Relaxed structures from a DFT study of CH3CH(C)NCHCNC adsorbed on Ni(111)

They can include metastable forms and reference structures, such as a clean host or a free molecule. Learned potentials proposed many of the starting structures, and made any amorphous part.

A slab (C6H5N2Ni64, net moment 36 μB), relaxed in rev-vdW-DF2 with the first 32 atoms held:
77
Lattice="9.8909 0 0 -4.9455 8.5658 0 0 0 22.5" pbc="T T F"
Ni 0 0 6
Ni 2.473 0 6
Ni 4.946 0 6
Ni 7.418 0 6
Ni -1.236 2.141 6
Ni 1.236 2.141 6
Ni 3.709 2.141 6
Ni 6.182 2.141 6
Ni -2.473 4.283 6
Ni 0 4.283 6
Ni 2.473 4.283 6
Ni 4.946 4.283 6
Ni -3.709 6.424 6
Ni -1.236 6.424 6
Ni 1.236 6.424 6
Ni 3.709 6.424 6
Ni 0 1.428 8.019
Ni 2.473 1.428 8.019
Ni 4.946 1.428 8.019
Ni 7.418 1.428 8.019
Ni -1.236 3.569 8.019
Ni 1.236 3.569 8.019
Ni 3.709 3.569 8.019
Ni 6.182 3.569 8.019
Ni -2.473 5.71 8.019
Ni 0 5.71 8.019
Ni 2.473 5.71 8.019
Ni 4.946 5.71 8.019
Ni -3.709 7.852 8.019
Ni -1.236 7.852 8.019
Ni 1.236 7.852 8.019
Ni 3.709 7.852 8.019
Ni 1.246 0.722 10.031
Ni 3.714 0.728 10.039
Ni 6.188 0.716 10.024
Ni 0 2.862 10.047
Ni 2.481 2.856 10.025
Ni 4.955 2.869 10.047
Ni 7.428 2.856 10.021
Ni -1.213 4.992 10.028
Ni 1.232 4.994 10.026
Ni 6.154 4.994 10.031
Ni -2.473 7.128 10.026
Ni -0.001 7.145 10.02
Ni 2.484 7.132 10.028
Ni 4.949 7.145 10.027
Ni 8.659 0.739 10.059
Ni 3.729 4.989 10.051
Ni 4.948 0.004 12.027
Ni 1.224 2.099 12.048
Ni -2.492 4.369 11.975
Ni 2.484 4.399 11.996
Ni -3.72 6.447 12.039
Ni -1.227 6.442 12.016
Ni 1.22 6.479 12.011
Ni 3.746 6.454 12.032
Ni 2.474 8.544 12.017
Ni -4.931 8.552 12.025
Ni -2.465 8.554 12.022
Ni 3.721 2.129 12.089
Ni 6.197 2.111 12.062
Ni 0.033 4.295 12.146
Ni 8.648 2.113 12.162
Ni 4.993 4.193 12.629
C 6.576 3.435 13.296
C 3.439 3.479 13.377
C 1.152 3.214 13.577
N -1.166 2.778 13.958
N 2.374 3.616 14.117
C -0.066 3.432 14.32
C 7.407 3.142 14.534
H 6.798 1.08 14.804
H 7.504 4.062 15.143
H -0.076 4.1 15.195
C 6.846 2.009 15.392
H 5.829 2.267 15.722
H 7.483 1.847 16.274

A slab (C6H5N2Ni64, net moment 36 μB), relaxed in rev-vdW-DF2 with the first 32 atoms held:
77
Lattice="9.8909 0 0 -4.9455 8.5658 0 0 0 22.5" pbc="T T F"
Ni 0 0 6
Ni 2.473 0 6
Ni 4.946 0 6
Ni 7.418 0 6
Ni -1.236 2.141 6
Ni 1.236 2.141 6
Ni 3.709 2.141 6
Ni 6.182 2.141 6
Ni -2.473 4.283 6
Ni 0 4.283 6
Ni 2.473 4.283 6
Ni 4.946 4.283 6
Ni -3.709 6.424 6
Ni -1.236 6.424 6
Ni 1.236 6.424 6
Ni 3.709 6.424 6
Ni 0 1.428 8.019
Ni 2.473 1.428 8.019
Ni 4.946 1.428 8.019
Ni 7.418 1.428 8.019
Ni -1.236 3.569 8.019
Ni 1.236 3.569 8.019
Ni 3.709 3.569 8.019
Ni 6.182 3.569 8.019
Ni -2.473 5.71 8.019
Ni 0 5.71 8.019
Ni 2.473 5.71 8.019
Ni 4.946 5.71 8.019
Ni -3.709 7.852 8.019
Ni -1.236 7.852 8.019
Ni 1.236 7.852 8.019
Ni 3.709 7.852 8.019
Ni 1.232 0.707 10.027
Ni 3.698 0.74 10.03
Ni 6.186 0.705 10.021
Ni 0.012 2.848 10.028
Ni 4.939 2.841 10.047
Ni 7.421 2.85 10.024
Ni -1.242 4.995 10.02
Ni 1.237 5.001 10.025
Ni 3.714 4.989 10.024
Ni 6.174 4.986 10.039
Ni -2.464 7.144 10.026
Ni 0.017 7.12 10.026
Ni 2.467 7.136 10.049
Ni 4.944 7.126 10.03
Ni 8.633 0.697 10.063
Ni 2.49 2.841 10.051
Ni -1.215 2.15 12.02
Ni 1.231 2.094 12.032
Ni 2.38 4.213 11.995
Ni -2.471 4.28 12.027
Ni -0.053 4.269 12.011
Ni -3.693 6.424 12.021
Ni -1.244 6.407 12.016
Ni 3.74 6.458 12.046
Ni -0.084 8.537 11.971
Ni -4.927 8.56 12.027
Ni -2.497 8.564 12.038
Ni 6.223 2.148 12.062
Ni 4.966 4.28 12.086
Ni 1.244 6.385 12.144
Ni 7.435 0.017 12.172
Ni 3.815 2.145 12.62
C 5.269 1.153 13.284
C 3.658 3.847 13.373
C 2.745 5.963 13.579
N 1.947 8.176 13.972
N 3.014 4.703 14.116
C 1.969 6.905 14.349
C 5.929 0.595 14.537
H 6.538 1.398 14.997
H -0.621 7.814 15.115
H 1.431 6.565 15.244
C 4.928 0.059 15.552
H 4.244 0.873 15.832
H 0.482 8.265 16.464

A slab (C6H5N2Ni64, net moment 36 μB), relaxed in rev-vdW-DF2 with the first 32 atoms held:
77
Lattice="9.8909 0 0 -4.9455 8.5658 0 0 0 22.5" pbc="T T F"
Ni 0 0 6
Ni 2.473 0 6
Ni 4.946 0 6
Ni 7.418 0 6
Ni -1.236 2.141 6
Ni 1.236 2.141 6
Ni 3.709 2.141 6
Ni 6.182 2.141 6
Ni -2.473 4.283 6
Ni 0 4.283 6
Ni 2.473 4.283 6
Ni 4.946 4.283 6
Ni -3.709 6.424 6
Ni -1.236 6.424 6
Ni 1.236 6.424 6
Ni 3.709 6.424 6
Ni 0 1.428 8.019
Ni 2.473 1.428 8.019
Ni 4.946 1.428 8.019
Ni 7.418 1.428 8.019
Ni -1.236 3.569 8.019
Ni 1.236 3.569 8.019
Ni 3.709 3.569 8.019
Ni 6.182 3.569 8.019
Ni -2.473 5.71 8.019
Ni 0 5.71 8.019
Ni 2.473 5.71 8.019
Ni 4.946 5.71 8.019
Ni -3.709 7.852 8.019
Ni -1.236 7.852 8.019
Ni 1.236 7.852 8.019
Ni 3.709 7.852 8.019
Ni 1.271 0.709 9.995
Ni 8.623 0.739 10.016
Ni 0.001 2.833 10.015
Ni 4.947 2.839 10.027
Ni 2.485 2.856 10.025
Ni 7.408 2.854 10.028
Ni -1.228 4.991 10.026
Ni 1.245 5 10.018
Ni 3.709 5.006 10.026
Ni 6.176 5.007 10.046
Ni -0.008 7.124 10.046
Ni 4.951 7.123 10.007
Ni 2.473 7.15 10.04
Ni 3.691 0.679 10.095
Ni 6.183 0.691 10.062
Ni -2.481 7.13 10.076
Ni -0.021 0.071 11.881
Ni 1.292 2.127 11.992
Ni 3.708 2.109 12.047
Ni 6.154 2.091 12.025
Ni 0.099 4.243 12.026
Ni 4.882 4.237 12.005
Ni 2.496 4.275 12.03
Ni 7.336 4.255 12.024
Ni 1.229 6.408 12.022
Ni -1.19 6.426 12.09
Ni 3.67 6.419 12.106
Ni 0.013 8.54 12.06
Ni -1.22 2.164 12.162
Ni 6.12 6.378 12.158
Ni -2.525 8.545 12.231
Ni 2.498 8.559 12.242
C 3.94 7.882 13.215
C -1.145 3.64 13.256
C -2.111 5.698 13.576
N -3.648 7.565 13.847
N -1.813 4.413 14.064
C -3.233 6.331 14.206
C 4.877 7.918 14.412
H 0.375 1.47 14.533
H 6.108 5.775 14.979
H 4.585 7.11 15.111
C -0.019 0.668 15.174
H 8.859 0.953 15.495
H 0.626 0.566 16.06

A slab (C6H5N2Ni64, net moment 35.8 μB), relaxed in rev-vdW-DF2 with the first 32 atoms held:
77
Lattice="9.8909 0 0 -4.9455 8.5658 0 0 0 22.5" pbc="T T F"
Ni 0 0 6
Ni 2.473 0 6
Ni 4.946 0 6
Ni 7.418 0 6
Ni -1.236 2.141 6
Ni 1.236 2.141 6
Ni 3.709 2.141 6
Ni 6.182 2.141 6
Ni -2.473 4.283 6
Ni 0 4.283 6
Ni 2.473 4.283 6
Ni 4.946 4.283 6
Ni -3.709 6.424 6
Ni -1.236 6.424 6
Ni 1.236 6.424 6
Ni 3.709 6.424 6
Ni 0 1.428 8.019
Ni 2.473 1.428 8.019
Ni 4.946 1.428 8.019
Ni 7.418 1.428 8.019
Ni -1.236 3.569 8.019
Ni 1.236 3.569 8.019
Ni 3.709 3.569 8.019
Ni 6.182 3.569 8.019
Ni -2.473 5.71 8.019
Ni 0 5.71 8.019
Ni 2.473 5.71 8.019
Ni 4.946 5.71 8.019
Ni -3.709 7.852 8.019
Ni -1.236 7.852 8.019
Ni 1.236 7.852 8.019
Ni 3.709 7.852 8.019
Ni 1.254 0.721 10.034
Ni 6.178 0.681 10.009
Ni 8.66 0.719 10.02
Ni 4.944 2.849 9.994
Ni 7.428 2.852 10.014
Ni 3.69 4.997 10.011
Ni 6.188 4.991 10.03
Ni -2.453 7.139 10.048
Ni -0.005 7.13 10.024
Ni 2.482 7.139 10.001
Ni 4.955 7.138 10.017
Ni 3.734 0.723 10.089
Ni 2.497 2.845 10.064
Ni 0.018 2.874 10.064
Ni -1.24 4.985 10.068
Ni 1.224 4.99 10.054
Ni 0.023 0.004 12.027
Ni 2.468 0.022 12.04
Ni -1.201 2.107 12.011
Ni 6.206 2.076 11.968
Ni 2.457 4.282 12.034
Ni 4.905 4.309 12.021
Ni 1.327 6.424 12.021
Ni 3.732 6.428 12.015
Ni 6.149 6.45 12.006
Ni 2.533 8.564 12.011
Ni 1.264 2.145 12.055
Ni 7.346 4.223 12.088
Ni -1.293 6.37 12.126
Ni -0.014 4.268 12.219
Ni 0.029 8.542 12.164
Ni 3.759 2.15 12.259
C 5.155 2.931 13.216
C 0.152 7.118 13.279
C -0.774 5.147 13.783
N 7.149 3.932 13.96
N -0.353 6.381 14.241
C 5.927 3.276 14.49
C -1.791 4.51 14.622
H 6.873 1.353 14.81
H 5.356 4.023 15.076
C 6.252 2.068 15.37
H 5.318 1.563 15.656
H -1.769 4.598 15.719
H 6.781 2.378 16.283
